Relaxed structures from a DFT study of anatase TiO2 with 4 F for O and 1 Ti vacancy in 16 formula units; lowest arrangement found, stress-free

They can include metastable forms, forms that only their symmetry keeps from distorting, and reference structures, such as a clean host or a free molecule. Many lattices were held, and may come from another functional. Learned potentials proposed many of the starting structures, and made any amorphous part.

A crystal, started in the anatase structure (Ti15O28F4), loosely relaxed in PBEsol with the lattice free:
{"group": "Pm", "cell": {"a": 7.589, "b": 7.529, "c": 9.507, "beta": 90.15}, "sites": [["F", "1b", 0.4935, 0.5, 0.8003], ["F", "1b", 0.7463, 0.5, 0.986], ["F", "2c", 0.7482, 0.2497, 0.7097], ["O", "1a", 0.0013, 0, 0.2054], ["O", "1a", 0.2497, 0, 0.5424], ["O", "1a", 0.2503, 0, 0.9564], ["O", "1a", 0.4966, 0, 0.2078], ["O", "1a", 0.5025, 0, 0.7906], ["O", "1a", 0.7495, 0, 0.548], ["O", "1a", 0.7506, 0, 0.9585], ["O", "1a", 0.9979, 0, 0.7892], ["O", "1b", 0.0015, 0.5, 0.2118], ["O", "1b", 0.0074, 0.5, 0.7994], ["O", "1b", 0.2464, 0.5, 0.5427], ["O", "1b", 0.2526, 0.5, 0.9662], ["O", "1b", 0.4944, 0.5, 0.2092], ["O", "1b", 0.7506, 0.5, 0.5181], ["O", "2c", 0.0006, 0.2457, 0.4579], ["O", "2c", 0.2494, 0.2494, 0.2917], ["O", "2c", 0.2531, 0.25, 0.7091], ["O", "2c", 0.4988, 0.2473, 0.4579], ["O", "2c", 0.5024, 0.2498, 0.0417], ["O", "2c", 0.749, 0.2477, 0.2915], ["O", "2c", 0.9982, 0.2515, 0.0405], ["Ti", "1a", 0.2493, 0, 0.751], ["Ti", "1a", 0.5034, 0, 0.997], ["Ti", "1a", 0.7504, 0, 0.7449], ["Ti", "1a", 0.9988, 0, 0.9993], ["Ti", "1b", 0.0054, 0.5, 0.9915], ["Ti", "1b", 0.2354, 0.5, 0.7507], ["Ti", "1b", 0.4931, 0.5, 0.0077], ["Ti", "2c", 0.0003, 0.2522, 0.2491], ["Ti", "2c", 0.2492, 0.2496, 0.5], ["Ti", "2c", 0.4974, 0.2466, 0.2528], ["Ti", "2c", 0.7514, 0.2621, 0.4945]]}

A crystal, started in the anatase structure (4 F, 28 O and 15 Ti atoms), loosely relaxed in PBEsol with the lattice free:
47
Lattice="7.6032 -0.0003 0.0122 -0.0003 7.5783 0.0074 0.0152 0.0092 9.4822" pbc="T T T"
F 7.555 5.586 0.122
Ti 7.57 7.554 0.076
O 7.555 1.846 0.313
O 3.746 1.827 0.367
O 3.704 5.619 0.376
F 7.563 3.674 1.893
O 7.569 7.568 1.904
O 3.817 3.716 1.952
O 3.815 7.521 1.972
Ti 3.677 5.623 2.278
Ti 7.577 1.721 2.369
Ti 3.771 1.822 2.371
O 1.874 1.85 2.735
O 5.68 1.849 2.76
O 2.007 5.611 2.853
F 5.542 5.608 2.875
O 3.771 1.828 4.326
O 7.574 1.803 4.34
F 3.8 5.609 4.496
O 7.545 5.622 4.6
Ti 1.869 1.819 4.729
Ti 5.672 1.826 4.722
Ti 1.716 5.626 4.676
Ti 5.806 5.632 4.84
O 1.886 3.728 5.116
O 5.642 3.718 5.141
O 1.899 7.507 5.119
O 5.631 7.518 5.144
O 1.89 1.828 6.686
O 5.678 1.828 6.72
O 1.899 5.615 6.738
O 5.679 5.615 6.754
Ti 1.9 3.747 7.06
Ti 5.653 3.698 7.107
Ti 1.862 7.499 7.1
Ti 5.714 7.529 7.147
O 3.778 3.703 7.494
O 7.583 3.68 7.49
O 3.778 7.528 7.522
O 7.581 7.537 7.47
O 1.874 3.732 9.079
O 5.674 3.744 9.081
O 1.859 7.518 9.091
O 5.687 7.504 9.101
Ti 7.607 3.676 9.392
Ti 3.764 7.54 9.447
Ti 3.786 3.709 9.472

A crystal, started in the anatase structure (Ti15O28F4), relaxed in PBEsol with the lattice free:
{"group": "C2", "cell": {"a": 10.713, "b": 10.714, "c": 9.471, "beta": 90.19}, "sites": [["F", "4c", 0.0015, 0.2512, 0.7634], ["F", "4c", 0.1272, 0.3778, 0.9503], ["O", "4c", 0.0004, 0.7492, 0.2085], ["O", "4c", 0.0006, 0.0004, 0.29], ["O", "4c", 0.001, 0.4981, 0.2918], ["O", "4c", 0.1236, 0.6222, 0.0414], ["O", "4c", 0.1238, 0.6257, 0.4587], ["O", "4c", 0.1241, 0.8736, 0.5438], ["O", "4c", 0.1263, 0.1234, 0.4622], ["O", "4c", 0.1266, 0.8724, 0.9601], ["O", "4c", 0.1275, 0.377, 0.5403], ["O", "4c", 0.129, 0.1207, 0.0485], ["O", "4c", 0.2484, 0.0002, 0.7919], ["O", "4c", 0.2484, 0.249, 0.2901], ["O", "4c", 0.2486, 0.4979, 0.7837], ["O", "4c", 0.2493, 0.2484, 0.709], ["Ti", "2a", 0, 0.7502, 0], ["Ti", "2b", 0, 0.0019, 0.5], ["Ti", "2b", 0, 0.5031, 0.5], ["Ti", "4c", 0.1244, 0.8744, 0.7492], ["Ti", "4c", 0.1247, 0.6229, 0.2481], ["Ti", "4c", 0.127, 0.1208, 0.2412], ["Ti", "4c", 0.1303, 0.3757, 0.7419], ["Ti", "4c", 0.2429, 0.006, 0.9999], ["Ti", "4c", 0.2492, 0.2464, 0.4961]]}

A crystal, started in the anatase structure (Ti15O28F4), relaxed in r2SCAN+rVV10 with the lattice free:
{"group": "C2", "cell": {"a": 10.722, "b": 10.721, "c": 9.436, "beta": 90.23}, "sites": [["F", "4c", 0.0019, 0.0026, 0.2639], ["F", "4c", 0.1267, 0.1292, 0.4524], ["O", "4c", 0.0001, 0.5005, 0.7093], ["O", "4c", 0.0003, 0.7521, 0.7891], ["O", "4c", 0.0008, 0.2491, 0.7909], ["O", "4c", 0.1233, 0.3736, 0.541], ["O", "4c", 0.1239, 0.3767, 0.9592], ["O", "4c", 0.1241, 0.6248, 0.0431], ["O", "4c", 0.1262, 0.8748, 0.9622], ["O", "4c", 0.1268, 0.6237, 0.4606], ["O", "4c", 0.1274, 0.128, 0.0407], ["O", "4c", 0.1287, 0.873, 0.5465], ["O", "4c", 0.2478, 0.0005, 0.7895], ["O", "4c", 0.2485, 0.7515, 0.2908], ["O", "4c", 0.249, 0.2495, 0.2847], ["O", "4c", 0.2493, 0.9999, 0.21], ["Ti", "2a", 0, 0.2536, 0], ["Ti", "2a", 0, 0.7536, 0], ["Ti", "2b", 0, 0.5018, 0.5], ["Ti", "4c", 0.1244, 0.3742, 0.7483], ["Ti", "4c", 0.1247, 0.6254, 0.2488], ["Ti", "4c", 0.126, 0.8729, 0.7398], ["Ti", "4c", 0.1308, 0.1274, 0.2437], ["Ti", "4c", 0.2427, 0.7579, 0.4989], ["Ti", "4c", 0.2489, 0.9975, 0.9965]]}

A crystal, started in the anatase structure (Ti15O28F4), relaxed in LDA with the lattice free:
{"group": "C2", "cell": {"a": 10.628, "b": 10.629, "c": 9.365, "beta": 90.25}, "sites": [["F", "4c", 0.0019, 0.2512, 0.7642], ["F", "4c", 0.1268, 0.3776, 0.9518], ["O", "4c", 0.0001, 0.0006, 0.2892], ["O", "4c", 0.0005, 0.7491, 0.2093], ["O", "4c", 0.0009, 0.4975, 0.2908], ["O", "4c", 0.1234, 0.6219, 0.0406], ["O", "4c", 0.1238, 0.6255, 0.4591], ["O", "4c", 0.1241, 0.8734, 0.5429], ["O", "4c", 0.1261, 0.1235, 0.4617], ["O", "4c", 0.1269, 0.8721, 0.9607], ["O", "4c", 0.1274, 0.3768, 0.5402], ["O", "4c", 0.1281, 0.1217, 0.0466], ["O", "4c", 0.248, 0.2492, 0.2892], ["O", "4c", 0.2485, 0, 0.791], ["O", "4c", 0.2491, 0.2482, 0.7098], ["O", "4c", 0.2491, 0.4981, 0.7846], ["Ti", "2a", 0, 0.7499, 0], ["Ti", "2b", 0, 0.002, 0.5], ["Ti", "2b", 0, 0.5022, 0.5], ["Ti", "4c", 0.1246, 0.874, 0.7494], ["Ti", "4c", 0.1249, 0.6229, 0.2484], ["Ti", "4c", 0.126, 0.1215, 0.2406], ["Ti", "4c", 0.1301, 0.376, 0.7437], ["Ti", "4c", 0.2426, 0.0064, 0.9996], ["Ti", "4c", 0.2492, 0.2467, 0.4965]]}
